Relaxed structures: P-6m2 WC(10-10) on Pm-3m CoAl(100)

1 cell of WC(10-10) on 1 of CoAl(100), with [1-210] along [010]; the film is strained by −0.6% and −3.0% in the plane and +1.1% along its normal. The learned potential PET-MAD placed the film on the substrate, for up to three pairs of terminations. DFT then relaxed up to 6 Å on each side of the interface, with the rest of the substrate held and the rest of the film rigid, and the same atoms of each slab alone.

The interface (5 Al, 5 C, 5 Co and 5 W atoms), relaxed in r2SCAN+rVV10:
20
Lattice="2.8165 0 0 0 2.8165 0 0 0 38.4" pbc="T T F"
Al 1.407 1.409 6.733
Co 2.816 2.816 8.057
Al 1.408 1.408 9.511
Co 0.001 0 10.902
Al 1.408 1.408 12.304
Co 0 0 13.712
Al 1.408 1.409 15.12
Co 2.816 0 16.519
Al 1.408 1.409 17.94
Co 2.816 0.001 19.339
C 2.816 1.409 20.777
W 1.408 0.001 21.599
C 1.408 1.409 23.276
W 2.816 0.001 24.146
C 0 1.409 25.825
W 1.406 0.002 26.683
C 1.404 1.409 28.367
W 2.812 0.002 29.235
C 2.807 1.409 30.938
W 1.4 0.002 31.705

The strained slab of P-6m2 WC(10-10) alone (5 C and 5 W atoms), relaxed in r2SCAN+rVV10:
10
Lattice="2.8165 0 0 0 2.8165 0 0 0 24" pbc="T T F"
C 2.814 1.412 6.614
W 1.406 0.004 7.262
C 1.406 1.412 8.97
W 2.814 0.004 9.819
C 2.816 1.411 11.503
W 1.404 0.004 12.362
C 1.402 1.411 14.046
W 2.81 0.005 14.914
C 2.806 1.411 16.616
W 1.398 0.004 17.384
